Relaxed point defects in CaSiP2 (P41212)

Each is one defect in a periodic cell, named by the atoms that it adds and removes. Nearby atoms may have rearranged, and its site needn't be the most stable one. Unless it was free, the lattice is the bulk crystal's, which may come from another functional.

Fe in place of one Si atom (Ca32FeP64Si31, charge -2, atomic moments summing to 3.4 μB), loosely relaxed in r2SCAN:
128
Lattice="7.1848 7.1848 0 -7.1848 7.1848 0 0 0 26.2402" pbc="T T T"
P 6.328 6.332 0.033
P -0.861 6.336 0.06
P -4.566 6.339 0.217
P 2.615 6.349 0.208
Si -0.927 4.405 1.181
Si -0.928 11.589 1.169
Si 2.675 4.413 1.297
Si 2.687 11.594 1.319
Ca -2.692 8.289 1.636
Ca 4.496 8.278 1.639
Ca 0.863 1.082 1.742
Ca 0.862 8.26 1.743
P -2.669 4.051 2.6
P 0.836 4.095 2.571
P -2.673 11.248 2.58
P 0.83 11.276 2.567
P -4.452 7.692 3.993
P -0.954 7.657 3.978
P 2.732 7.692 3.993
P 6.232 7.656 3.978
Ca -4.492 4.688 4.739
Ca 2.694 4.689 4.734
Ca -0.931 4.696 4.868
Ca -0.935 11.88 4.863
Si -6.301 8.008 5.237
Si 0.883 8.008 5.238
Si -2.695 7.998 5.384
Si 4.49 7.999 5.384
P 0.949 2.758 6.347
P 0.948 9.944 6.346
P -2.762 9.925 6.541
P 4.423 9.925 6.542
P -6.221 6.228 6.572
P 0.965 6.229 6.573
P -2.802 6.242 6.787
P 4.383 6.241 6.785
Si -0.836 2.671 7.714
Si -0.837 9.857 7.714
Si -0.846 6.298 7.865
Si -0.846 13.482 7.865
Ca -4.725 8.112 8.271
Ca 2.46 8.113 8.27
Ca 2.477 4.481 8.376
Ca 2.476 11.666 8.377
P -0.502 0.94 9.132
P -0.538 4.44 9.092
P -0.502 8.127 9.133
P -0.538 11.625 9.092
P -4.085 9.846 10.542
P 3.099 9.845 10.541
P -4.119 6.346 10.583
P 3.064 6.348 10.583
Ca -1.102 6.311 11.339
Ca 6.08 6.311 11.338
Ca -1.123 2.674 11.431
Ca -1.122 9.859 11.433
Si -4.427 4.488 11.816
Si 2.758 4.49 11.816
Si -4.419 8.114 11.966
Si 2.764 8.116 11.967
P 0.801 4.545 12.884
P 0.802 11.731 12.886
P 0.839 0.86 13.128
P -2.614 4.557 13.104
P 0.84 8.046 13.133
P -2.614 11.743 13.103
P -2.632 8.029 13.327
P 4.551 8.029 13.327
Si 0.91 2.787 14.29
Si 0.913 9.975 14.292
Si -2.69 2.778 14.446
Si -2.701 9.964 14.443
Ca -4.504 6.092 14.833
Ca 2.682 6.085 14.842
Ca -0.881 6.082 14.977
Ca -0.875 13.284 14.97
P -0.836 3.081 15.683
P 2.645 3.123 15.694
P -0.843 10.277 15.677
P 2.654 10.315 15.695
P -6.223 6.71 17.106
P -2.747 6.722 17.094
P 0.949 6.732 17.088
P 4.473 6.734 17.091
Ca -2.712 9.704 17.925
Ca 4.484 9.708 17.942
Ca 0.943 2.549 18.148
Ca 0.937 9.659 18.052
Si -0.897 6.343 18.359
Si 6.303 6.362 18.362
Si 2.709 6.35 18.498
Si -4.475 6.355 18.517
P -0.972 4.405 19.398
P -0.942 11.605 19.45
P 2.791 4.412 19.552
P -4.405 4.435 19.681
P -0.951 8.142 19.69
P 6.245 8.118 19.717
P -4.379 8.076 19.938
P 2.804 8.141 19.88
Si 0.838 11.691 20.82
Fe 0.837 4.526 20.859
Si -6.326 8.029 21.049
Si 0.858 8.059 21.013
Ca 4.632 6.242 21.331
Ca -2.325 6.242 21.382
Ca -2.272 2.728 21.499
Ca -2.564 9.898 21.45
P 0.512 9.943 22.187
P 0.678 2.688 22.254
P 0.567 6.287 22.311
P 0.454 13.371 22.253
P -3.084 4.531 23.678
P 4.09 4.533 23.677
P -3.072 8.017 23.721
P 4.128 8.036 23.711
Ca -6.112 8.064 24.348
Ca 1.093 4.495 24.372
Ca 1.081 8.082 24.356
Ca 1.118 11.688 24.492
Si -2.779 9.886 24.929
Si 4.421 9.888 24.941
Si -2.766 6.259 25.097
Si 4.406 6.263 25.083
P -0.82 2.649 26.038
P -0.823 9.831 26.021
P 2.59 2.632 26.218
P 2.601 9.818 26.23

Fe in place of one Si atom (Ca32FeP64Si31, atomic moments summing to 3.3 μB), loosely relaxed in r2SCAN:
128
Lattice="7.1848 7.1848 0 -7.1848 7.1848 0 0 0 26.2402" pbc="T T T"
P -0.843 6.334 0.03
P -0.847 13.517 0.016
P -4.553 6.342 0.213
P 2.624 6.351 0.206
Si -0.913 4.405 1.174
Si -0.916 11.592 1.168
Si 2.69 4.413 1.306
Si 2.697 11.596 1.321
Ca -2.68 8.293 1.669
Ca 4.508 8.281 1.671
Ca 0.878 1.095 1.803
Ca 0.878 8.279 1.8
P -2.653 4.054 2.582
P 0.845 4.098 2.562
P -2.659 11.248 2.572
P 0.841 11.282 2.561
P -4.445 7.689 3.995
P -0.949 7.654 3.98
P 2.74 7.691 3.995
P 6.237 7.652 3.981
Ca -4.48 4.684 4.758
Ca 2.704 4.686 4.755
Ca -0.924 4.694 4.886
Ca -0.926 11.878 4.884
Si -6.296 8.005 5.241
Si 0.888 8.006 5.241
Si -2.689 7.997 5.389
Si 4.496 7.998 5.389
P 0.953 2.756 6.344
P 0.953 9.942 6.345
P -2.76 9.925 6.538
P 4.426 9.925 6.54
P -6.214 6.225 6.573
P 0.971 6.226 6.573
P -2.797 6.239 6.786
P 4.387 6.239 6.786
Si -0.833 2.667 7.711
Si -0.834 9.853 7.71
Si -0.841 6.296 7.863
Si -0.842 13.48 7.863
Ca -4.72 8.109 8.266
Ca 2.465 8.109 8.266
Ca 2.478 4.476 8.374
Ca 2.477 11.66 8.375
P -0.497 0.938 9.129
P -0.535 4.436 9.088
P -0.497 8.124 9.129
P -0.536 11.621 9.089
P 3.098 9.838 10.55
P -4.128 6.338 10.591
P 3.061 6.339 10.589
P -4.087 9.836 10.551
Ca -1.115 6.299 11.299
Ca 6.074 6.3 11.303
Ca -1.126 2.666 11.41
Ca -1.125 9.851 11.411
Si -4.432 4.479 11.816
Si 2.755 4.48 11.814
Si -4.425 8.106 11.968
Si 2.762 8.108 11.965
P 0.8 4.536 12.891
P 0.799 11.722 12.897
P 0.837 0.85 13.143
P -2.619 4.549 13.106
P 0.837 8.037 13.136
P -2.617 11.735 13.106
P -2.639 8.017 13.335
P 4.55 8.019 13.331
Si 0.908 2.779 14.289
Si 0.907 9.962 14.291
Si -2.698 2.768 14.437
Si -2.7 9.954 14.435
Ca -4.513 6.081 14.795
Ca 2.675 6.085 14.782
Ca -0.883 6.089 14.905
Ca -0.88 13.276 14.922
P -0.845 3.084 15.683
P 2.649 3.122 15.695
P -0.851 10.269 15.684
P 2.651 10.304 15.698
P -6.238 6.69 17.115
P -2.734 6.673 17.119
P 4.448 6.702 17.113
P 0.937 6.792 17.053
Ca -2.715 9.684 17.879
Ca 4.485 9.702 17.882
Ca 0.928 2.463 18.017
Ca 0.918 9.703 18.003
Si -0.86 6.402 18.349
Si 6.286 6.364 18.372
Si -4.485 6.36 18.514
Si 2.653 6.419 18.472
P -0.856 4.445 19.426
P -0.987 11.611 19.47
P 2.609 4.459 19.552
P -4.418 4.438 19.672
P 6.227 8.14 19.715
P -0.964 8.156 19.717
P -4.376 8.102 19.919
P 2.813 8.163 19.889
Si 0.82 11.689 20.831
Fe 0.816 4.497 20.919
Si -6.327 8.031 21.004
Si 0.866 8.101 20.986
Ca -2.398 6.253 21.393
Ca 4.668 6.271 21.39
Ca -2.394 2.721 21.498
Ca -2.544 9.881 21.507
P 0.646 2.682 22.247
P 0.509 9.944 22.21
P 0.479 13.395 22.248
P 0.631 6.293 22.264
P -3.059 4.533 23.663
P 4.077 4.532 23.668
P -3.061 8.018 23.711
P 4.125 8.039 23.705
Ca -6.109 8.034 24.444
Ca 1.084 8.09 24.439
Ca 1.1 4.513 24.506
Ca 1.134 11.694 24.533
Si -2.764 9.888 24.932
Si 4.432 9.889 24.937
Si -2.761 6.259 25.094
Si 4.412 6.264 25.083
P -0.803 2.647 26.018
P -0.809 9.835 26.012
P 2.603 2.632 26.215
P 2.617 9.821 26.224

Fe in place of one Si atom (Ca32FeP64Si31, charge +2, atomic moments summing to 1.6 μB), relaxed in r2SCAN:
128
Lattice="7.1848 7.1848 0 -7.1848 7.1848 0 0 0 26.2402" pbc="T T T"
P -0.829 6.338 0.001
P -4.547 6.35 0.188
P 2.641 6.357 0.206
Si -0.898 4.412 1.155
Si -0.902 11.593 1.162
Si 2.705 4.417 1.306
Si 2.707 11.606 1.307
Ca -2.668 8.289 1.669
Ca 4.522 8.29 1.674
Ca 0.893 1.098 1.8
Ca 0.89 8.289 1.809
P 0.854 4.095 2.544
P 0.855 11.29 2.548
P -2.639 4.074 2.562
P -2.644 11.256 2.566
P -4.44 7.696 3.983
P -0.934 7.661 3.968
P 2.745 7.698 3.984
P 6.252 7.662 3.967
Ca -4.48 4.691 4.748
Ca 2.703 4.694 4.747
Ca -0.903 4.711 4.868
Ca -0.904 11.897 4.868
Si -6.287 8.016 5.238
Si 0.898 8.016 5.24
Si -2.679 7.998 5.361
Si 4.507 7.999 5.361
P 0.955 2.769 6.336
P 0.954 9.954 6.337
P -6.2 6.233 6.565
P 0.984 6.233 6.566
P -2.765 9.912 6.557
P 4.421 9.913 6.558
P -2.786 6.243 6.786
P 4.399 6.244 6.785
Si -0.823 2.67 7.712
Si -0.824 9.855 7.711
Si -0.825 6.3 7.861
Si -0.824 13.485 7.859
Ca -4.739 8.115 8.287
Ca 2.445 8.115 8.287
Ca 2.476 4.48 8.38
Ca 2.476 11.666 8.381
P -0.496 0.942 9.129
P -0.534 4.44 9.087
P -0.497 8.128 9.129
P -0.535 11.625 9.086
P -4.127 6.347 10.6
P 3.048 6.346 10.601
P -4.088 9.843 10.559
P 3.098 9.842 10.559
Ca -1.114 6.303 11.291
Ca 6.058 6.303 11.281
Ca -1.124 2.672 11.408
Ca -1.124 9.858 11.407
Si -4.431 4.485 11.818
Si 2.747 4.484 11.82
Si -4.424 8.118 11.974
Si 2.757 8.118 11.975
P 0.797 4.547 12.907
P 0.798 11.734 12.896
P -2.618 4.559 13.112
P 4.56 4.56 13.111
P 0.835 0.863 13.152
P 0.835 8.047 13.158
P -2.635 8.027 13.344
P 4.543 8.028 13.346
Si 0.905 2.789 14.298
Si 0.907 9.98 14.292
Si -2.701 2.78 14.442
Si -2.702 9.964 14.439
Ca -4.513 6.102 14.754
Ca 2.665 6.095 14.769
Ca -0.886 6.106 14.893
Ca -0.887 13.298 14.861
P -0.852 3.098 15.696
P 2.65 3.128 15.713
P -0.851 10.294 15.689
P 2.647 10.329 15.709
P -6.258 6.733 17.089
P -2.772 6.732 17.147
P 0.932 6.684 17.108
P 4.466 6.743 17.139
Ca -2.687 9.691 17.837
Ca 4.471 9.71 17.852
Ca 0.912 2.564 18
Ca 0.912 9.633 17.954
Si 6.314 6.325 18.347
Si -0.912 6.372 18.374
Si -4.551 6.348 18.484
Si 2.694 6.385 18.495
P -0.97 4.429 19.486
P -0.971 11.613 19.493
P -0.902 0.949 19.721
P -4.397 4.454 19.677
P 2.794 4.452 19.656
P -0.993 8.158 19.697
P 2.788 8.148 19.893
P -4.581 8.087 19.992
Si 0.855 4.56 20.783
Si 0.848 11.645 20.794
Fe 0.759 0.864 21.041
Si 0.833 8.085 20.975
Ca -2.432 6.253 21.439
Ca 4.701 6.273 21.411
Ca -2.473 2.696 21.511
Ca -2.534 9.899 21.521
P 0.646 2.717 22.111
P 0.515 6.247 22.24
P 0.509 9.929 22.22
P 0.559 13.438 22.184
P -3.094 4.526 23.654
P 4.094 4.538 23.659
P -3.055 8.031 23.699
P 4.147 8.032 23.697
Ca -6.081 8.066 24.442
Ca 1.126 8.067 24.455
Ca 1.118 4.542 24.56
Ca 1.106 11.687 24.559
Si -2.741 9.889 24.928
Si 4.433 9.89 24.93
Si -2.753 6.263 25.077
Si 4.424 6.266 25.084
P -0.788 2.657 25.985
P -0.793 9.83 26.007
P 2.621 2.642 26.201
P 2.626 9.821 26.22
P -0.83 13.516 26.237

Fe in place of one Si atom (Ca32FeP64Si31, charge -3, atomic moments summing to 3.7 μB), loosely relaxed in r2SCAN:
128
Lattice="7.1848 7.1848 0 -7.1848 7.1848 0 0 0 26.2402" pbc="T T T"
P 6.326 6.333 0.034
P -0.865 6.339 0.06
P -4.568 6.34 0.218
P 2.613 6.351 0.208
Si -0.929 4.407 1.186
Si -0.928 11.59 1.175
Si 2.673 4.415 1.302
Si 2.684 11.595 1.325
Ca -2.695 8.293 1.667
Ca 4.493 8.282 1.669
Ca 0.865 1.089 1.773
Ca 0.863 8.265 1.775
P -2.671 4.059 2.602
P 0.835 4.104 2.573
P -2.675 11.256 2.582
P 0.829 11.282 2.571
P -4.457 7.699 4.009
P -0.954 7.672 3.993
P 2.728 7.699 4.009
P 6.232 7.671 3.993
Ca -4.491 4.683 4.782
Ca 2.693 4.684 4.776
Ca -0.935 4.701 4.898
Ca -0.938 11.884 4.894
Si -6.305 8.011 5.265
Si 0.88 8.011 5.265
Si -2.697 8.001 5.405
Si 4.488 8.002 5.404
P 0.946 2.774 6.352
P 0.946 9.96 6.352
P -2.763 9.934 6.547
P 4.423 9.933 6.548
P 0.957 6.213 6.576
P 0.956 13.397 6.576
P -2.801 6.238 6.793
P 4.384 6.237 6.791
Si -0.835 2.679 7.723
Si -0.836 9.865 7.723
Si -0.845 6.297 7.883
Si -0.846 13.482 7.882
Ca -4.745 8.111 8.279
Ca 2.44 8.111 8.278
Ca 2.457 4.481 8.403
Ca 2.455 11.666 8.403
P -0.505 0.945 9.115
P -0.55 4.439 9.09
P -0.506 8.13 9.115
P -0.552 11.625 9.09
P 3.098 9.842 10.55
P -4.124 6.347 10.584
P 3.059 6.349 10.584
P -4.085 9.842 10.55
Ca -1.108 6.307 11.289
Ca 6.075 6.308 11.288
Ca -1.129 2.677 11.401
Ca -1.127 9.862 11.403
Si -4.422 4.488 11.802
Si 2.763 4.489 11.802
Si -4.414 8.111 11.958
Si 2.769 8.112 11.959
P 0.807 4.546 12.882
P 0.808 11.734 12.884
P 0.845 0.857 13.125
P -2.612 4.567 13.096
P 0.845 8.043 13.13
P -2.611 11.754 13.096
P -2.624 8.024 13.318
P 4.559 8.024 13.318
Si 0.915 2.786 14.278
Si 0.918 9.974 14.279
Si -2.684 2.779 14.425
Si -2.694 9.965 14.422
Ca -4.5 6.093 14.803
Ca 2.685 6.086 14.811
Ca -0.875 6.092 14.936
Ca -0.869 13.294 14.93
P -0.833 3.082 15.674
P 2.654 3.119 15.684
P -0.84 10.279 15.667
P 2.661 10.31 15.685
P -6.219 6.705 17.103
P -2.742 6.718 17.091
P 0.953 6.724 17.083
P 4.477 6.728 17.087
Ca -2.705 9.701 17.901
Ca 4.49 9.702 17.919
Ca 0.939 9.653 18.028
Ca 0.947 2.548 18.128
Si -0.892 6.338 18.353
Si 6.307 6.357 18.354
Si 2.713 6.343 18.491
Si -4.471 6.351 18.51
P -0.969 4.4 19.398
P -0.938 11.602 19.449
P 2.793 4.407 19.553
P -4.403 4.431 19.679
P -0.947 8.139 19.686
P 6.249 8.114 19.713
P -4.376 8.072 19.934
P 2.806 8.135 19.875
Si 0.841 11.686 20.819
Fe 0.839 4.52 20.86
Si -6.323 8.025 21.047
Si 0.861 8.057 21.01
Ca 4.636 6.24 21.33
Ca -2.32 6.239 21.38
Ca -2.563 9.896 21.443
Ca -2.277 2.725 21.491
P 0.515 9.939 22.189
P 0.674 2.682 22.257
P 0.571 6.286 22.311
P 0.458 13.367 22.254
P -3.083 4.529 23.679
P 4.093 4.531 23.677
P -3.073 8.017 23.717
P 4.127 8.036 23.709
Ca 1.094 4.494 24.378
Ca -6.116 8.061 24.362
Ca 1.076 8.078 24.371
Ca 1.117 11.686 24.501
Si -2.78 9.883 24.933
Si 4.42 9.885 24.945
Si -2.769 6.262 25.099
Si 4.405 6.264 25.085
P -0.822 2.648 26.042
P -0.825 9.831 26.025
P 2.59 2.632 26.222
P 2.601 9.816 26.234

Fe in place of one Si atom (Ca32FeP64Si31, charge -1, atomic moments summing to 4 μB), relaxed in r2SCAN:
128
Lattice="7.1848 7.1848 0 -7.1848 7.1848 0 0 0 26.2402" pbc="T T T"
P -0.852 6.333 0.039
P 6.331 6.331 0.029
P -4.558 6.339 0.219
P 2.621 6.348 0.212
Si -0.921 4.403 1.176
Si -0.922 11.587 1.17
Si 2.683 4.411 1.307
Si 2.69 11.592 1.321
Ca -2.686 8.288 1.656
Ca 4.501 8.279 1.657
Ca 0.87 1.087 1.779
Ca 0.869 8.268 1.774
P -2.661 4.052 2.59
P 0.838 4.096 2.568
P -2.665 11.245 2.579
P 0.835 11.276 2.566
P -4.451 7.69 3.995
P -0.953 7.654 3.979
P 2.734 7.691 3.994
P 6.232 7.653 3.98
Ca 2.697 4.688 4.749
Ca -4.488 4.686 4.752
Ca -0.93 4.696 4.88
Ca -0.932 11.879 4.878
Si -6.301 8.006 5.24
Si 0.884 8.007 5.239
Si -2.694 7.998 5.386
Si 4.49 7.998 5.386
P 0.949 2.758 6.344
P 0.949 9.943 6.344
P -2.763 9.926 6.538
P 4.423 9.926 6.539
P -6.219 6.226 6.573
P 0.966 6.228 6.573
P -2.802 6.241 6.786
P 4.383 6.241 6.785
Si -0.837 2.671 7.711
Si -0.837 9.856 7.711
Si -0.846 6.299 7.864
Si -0.846 13.483 7.863
Ca -4.725 8.112 8.27
Ca 2.46 8.113 8.27
Ca 2.475 4.48 8.378
Ca 2.474 11.665 8.378
P -0.501 0.941 9.128
P -0.537 4.439 9.088
P -0.501 8.127 9.129
P -0.539 11.624 9.088
P -4.086 9.843 10.545
P 3.099 9.845 10.543
P -4.122 6.345 10.585
P 3.063 6.347 10.585
Ca -1.106 6.308 11.321
Ca 6.078 6.308 11.32
Ca -1.122 2.673 11.421
Ca -1.122 9.858 11.422
Si -4.427 4.487 11.815
Si 2.757 4.488 11.814
Si -4.42 8.113 11.966
Si 2.764 8.116 11.965
P 0.801 4.544 12.885
P 0.802 11.731 12.887
P 0.839 0.859 13.133
P -2.613 4.557 13.102
P 0.84 8.045 13.134
P -2.614 11.743 13.102
P -2.632 8.028 13.327
P 4.553 8.028 13.326
Si 0.911 2.788 14.288
Si 0.912 9.974 14.289
Si -2.691 2.778 14.439
Si -2.698 9.963 14.438
Ca -4.504 6.092 14.812
Ca 2.681 6.089 14.814
Ca -0.88 6.091 14.945
Ca -0.875 13.285 14.945
P -0.839 3.087 15.681
P 2.649 3.127 15.692
P -0.844 10.279 15.677
P 2.655 10.315 15.693
P -6.226 6.711 17.106
P -2.743 6.716 17.105
P 0.947 6.739 17.081
P 4.466 6.73 17.099
Ca -2.709 9.709 17.901
Ca 4.484 9.716 17.909
Ca 0.931 9.673 18.021
Ca 0.938 2.536 18.09
Si -0.888 6.35 18.355
Si 6.301 6.364 18.359
Si -4.48 6.359 18.514
Si 2.697 6.361 18.488
P -0.959 4.413 19.42
P -0.949 11.61 19.456
P 2.765 4.425 19.566
P -4.41 4.438 19.677
P -0.957 8.142 19.691
P 6.236 8.128 19.711
P -4.378 8.091 19.931
P 2.809 8.143 19.88
Si 0.836 11.696 20.822
Fe 0.84 4.489 20.89
Si -6.329 8.024 21.021
Si 0.861 8.073 20.988
Ca -2.36 6.246 21.382
Ca 4.653 6.248 21.35
Ca -2.364 2.719 21.484
Ca -2.537 9.895 21.462
P 0.516 9.94 22.192
P 0.614 2.656 22.267
P 0.568 6.303 22.288
P 0.462 13.384 22.259
P -3.08 4.529 23.671
P 4.083 4.529 23.674
P -3.072 8.019 23.715
P 4.12 8.033 23.71
Ca -6.104 8.033 24.415
Ca 1.088 8.088 24.399
Ca 1.107 4.508 24.472
Ca 1.127 11.685 24.512
Si -2.77 9.883 24.932
Si 4.425 9.886 24.937
Si -2.767 6.258 25.092
Si 4.409 6.26 25.083
P -0.811 2.646 26.026
P -0.816 9.829 26.019
P 2.599 2.63 26.222
P 2.61 9.816 26.229

Fe in place of one Si atom (Ca32FeP64Si31, charge +1, atomic moments summing to 2.5 μB), loosely relaxed in r2SCAN:
128
Lattice="7.1848 7.1848 0 -7.1848 7.1848 0 0 0 26.2402" pbc="T T T"
P -0.84 6.335 0.012
P -4.551 6.344 0.193
P 2.645 6.359 0.214
Si -0.906 4.408 1.167
Si -0.902 11.586 1.161
Si 2.703 4.415 1.309
Si 2.701 11.599 1.31
Ca -2.674 8.288 1.674
Ca 4.516 8.29 1.682
Ca 0.889 1.098 1.812
Ca 0.886 8.283 1.817
P -2.648 4.061 2.568
P 0.853 4.097 2.554
P -2.645 11.246 2.563
P 0.851 11.283 2.553
P -4.439 7.69 3.991
P -0.944 7.653 3.976
P 2.745 7.691 3.992
P 6.242 7.652 3.976
Ca -4.473 4.684 4.761
Ca 2.712 4.686 4.76
Ca -0.919 4.694 4.888
Ca -0.919 11.879 4.887
Si -6.291 8.007 5.238
Si 0.893 8.007 5.239
Si -2.684 7.998 5.386
Si 4.501 7.999 5.386
P 0.958 2.759 6.339
P 0.957 9.943 6.34
P -2.755 9.927 6.532
P 4.431 9.927 6.533
P -6.207 6.227 6.57
P 0.977 6.227 6.57
P -2.793 6.24 6.783
P 4.392 6.241 6.782
Si -0.83 2.67 7.706
Si -0.831 9.855 7.706
Si -0.837 6.299 7.859
Si -0.837 13.484 7.858
Ca -4.714 8.113 8.261
Ca 2.469 8.113 8.26
Ca 2.482 4.479 8.369
Ca 2.482 11.663 8.371
P -0.492 0.942 9.124
P -0.533 4.439 9.084
P -0.494 8.128 9.125
P -0.533 11.624 9.084
P -4.125 6.345 10.595
P 3.051 6.344 10.595
P -4.088 9.842 10.554
P 3.099 9.838 10.554
Ca -1.112 6.301 11.284
Ca 6.062 6.301 11.275
Ca -1.122 2.671 11.401
Ca -1.125 9.855 11.399
Si -4.428 4.482 11.813
Si 2.749 4.484 11.816
Si -4.423 8.115 11.969
Si 2.759 8.113 11.971
P 0.799 4.543 12.905
P 0.799 11.728 12.891
P 0.838 0.859 13.146
P -2.615 4.555 13.107
P -2.622 11.742 13.106
P 0.838 8.04 13.153
P -2.634 8.025 13.338
P 4.547 8.025 13.34
Si 0.907 2.784 14.298
Si 0.909 9.973 14.287
Si -2.698 2.777 14.438
Si -2.701 9.962 14.434
Ca -4.512 6.093 14.755
Ca 2.671 6.09 14.778
Ca -0.884 6.099 14.9
Ca -0.886 13.293 14.868
P -0.851 3.091 15.694
P 2.652 3.128 15.708
P -0.85 10.287 15.683
P 2.65 10.319 15.702
P -6.254 6.706 17.07
P -2.761 6.682 17.139
P 0.938 6.67 17.118
P 4.46 6.714 17.138
Ca -2.689 9.655 17.835
Ca 4.469 9.678 17.865
Ca 0.918 2.563 18.012
Ca 0.915 9.618 17.952
Si -0.87 13.483 18.339
Si -0.906 6.35 18.38
Si -4.544 6.298 18.473
Si 2.696 6.369 18.514
P -0.954 4.414 19.502
P -0.978 11.576 19.472
P 2.787 11.577 19.647
P -0.862 0.886 19.712
P 2.78 4.442 19.676
P -0.999 8.143 19.691
P -4.582 8.036 19.915
P 2.798 8.139 19.898
Si 0.852 4.569 20.837
Si 0.845 11.621 20.774
Si 0.83 8.096 20.977
Fe 0.794 0.954 21.09
Ca -2.454 6.24 21.423
Ca 4.725 6.253 21.401
Ca -2.396 2.681 21.513
Ca -2.588 9.885 21.506
P 0.626 13.425 22.109
P 0.63 2.822 22.247
P 0.506 6.285 22.245
P 0.479 9.932 22.215
P -3.102 4.519 23.656
P 4.1 4.538 23.663
P -3.067 8.023 23.7
P 4.158 8.026 23.695
Ca -6.089 8.073 24.448
Ca 1.125 8.074 24.448
Ca 1.106 11.688 24.545
Ca 1.099 4.559 24.567
Si -2.747 9.884 24.926
Si 4.432 9.884 24.933
Si -2.761 6.256 25.078
Si 4.425 6.263 25.087
P -0.798 2.652 26.004
P -0.795 9.826 26.003
P 2.616 2.643 26.203
P 2.617 9.819 26.216
P -0.826 13.509 26.236

Co in place of one Si atom (Ca32CoP64Si31, charge -1, atomic moments summing to 1.7 μB), loosely relaxed in r2SCAN:
128
Lattice="7.1848 7.1848 0 -7.1848 7.1848 0 0 0 26.2402" pbc="T T T"
P -0.853 13.512 0.025
P -0.853 6.332 0.051
P -4.562 6.337 0.212
P 2.615 6.346 0.209
Si -0.922 4.399 1.18
Si -0.923 11.586 1.169
Si 2.679 4.408 1.301
Si 2.688 11.592 1.319
Ca -2.687 8.286 1.654
Ca 4.498 8.276 1.655
Ca 0.867 1.077 1.764
Ca 0.867 8.267 1.771
P -2.665 4.049 2.591
P 0.839 4.087 2.568
P -2.669 11.245 2.575
P 0.833 11.277 2.566
P -4.451 7.689 3.994
P -0.953 7.653 3.98
P 2.734 7.69 3.995
P 6.232 7.652 3.979
Ca -4.488 4.686 4.748
Ca 2.697 4.687 4.744
Ca -0.93 4.694 4.876
Ca -0.933 11.878 4.873
Si -6.301 8.006 5.238
Si 0.884 8.006 5.24
Si -2.694 7.996 5.386
Si 4.491 7.997 5.386
P 0.95 2.757 6.344
P 0.949 9.943 6.344
P -2.763 9.924 6.539
P 4.423 9.924 6.54
P -6.219 6.226 6.572
P 0.967 6.227 6.573
P -2.801 6.24 6.788
P 4.384 6.24 6.786
Si -0.836 2.67 7.712
Si -0.837 9.856 7.711
Si -0.844 6.298 7.864
Si -0.845 13.482 7.863
Ca -4.724 8.112 8.268
Ca 2.461 8.112 8.267
Ca 2.477 4.479 8.374
Ca 2.475 11.664 8.375
P -0.5 0.94 9.13
P -0.536 4.439 9.089
P -0.5 8.127 9.129
P -0.538 11.624 9.09
P -4.085 9.843 10.546
P 3.101 9.843 10.545
P -4.123 6.344 10.587
P 3.065 6.345 10.585
Ca -1.106 6.307 11.316
Ca 6.082 6.307 11.319
Ca -1.12 2.672 11.42
Ca -1.12 9.856 11.421
Si -4.427 4.485 11.816
Si 2.76 4.487 11.815
Si -4.418 8.112 11.967
Si 2.767 8.114 11.965
P 0.804 4.542 12.89
P 0.804 11.726 12.892
P 0.841 0.857 13.135
P -2.613 4.555 13.102
P 0.841 8.044 13.131
P -2.611 11.742 13.103
P -2.632 8.026 13.331
P 4.556 8.026 13.328
Si 0.913 2.783 14.291
Si 0.914 9.968 14.293
Si -2.692 2.776 14.44
Si -2.697 9.962 14.439
Ca -4.507 6.086 14.809
Ca 2.681 6.09 14.808
Ca -0.88 6.089 14.936
Ca -0.878 13.28 14.944
P -0.839 3.084 15.682
P 2.651 3.127 15.695
P -0.845 10.275 15.681
P 2.658 10.311 15.698
P -6.233 6.696 17.104
P -2.736 6.673 17.112
P 4.455 6.702 17.11
P 0.946 6.786 17.063
Ca -2.717 9.688 17.905
Ca 4.496 9.712 17.926
Ca 0.93 9.684 18.028
Ca 0.937 2.477 18.068
Si -0.863 6.382 18.354
Si 6.294 6.358 18.367
Si -4.485 6.349 18.512
Si 2.664 6.392 18.49
P -0.832 4.438 19.437
P -0.971 11.605 19.459
P 2.62 4.446 19.59
P -4.415 4.432 19.674
P 6.235 8.125 19.711
P -0.96 8.154 19.708
P -4.379 8.083 19.917
P 2.806 8.158 19.891
Si 0.825 11.692 20.831
Co 0.819 4.552 20.871
Si 0.859 0.866 21.026
Si 0.859 8.077 21.006
Ca -2.357 6.245 21.391
Ca 4.637 6.258 21.368
Ca -2.276 2.721 21.524
Ca -2.593 9.887 21.485
P 0.68 2.721 22.218
P 0.491 9.946 22.204
P 0.468 13.394 22.249
P 0.613 6.268 22.278
P -3.064 4.529 23.673
P 4.078 4.531 23.677
P -3.06 8.012 23.718
P 4.122 8.035 23.712
Ca 1.096 4.496 24.43
Ca -6.106 8.076 24.365
Ca 1.079 8.073 24.393
Ca 1.124 11.698 24.513
Si -2.77 9.883 24.932
Si 4.424 9.885 24.943
Si -2.762 6.255 25.1
Si 4.407 6.26 25.086
P -0.815 2.641 26.033
P -0.816 9.83 26.017
P 2.597 2.626 26.217
P 2.604 9.817 26.225
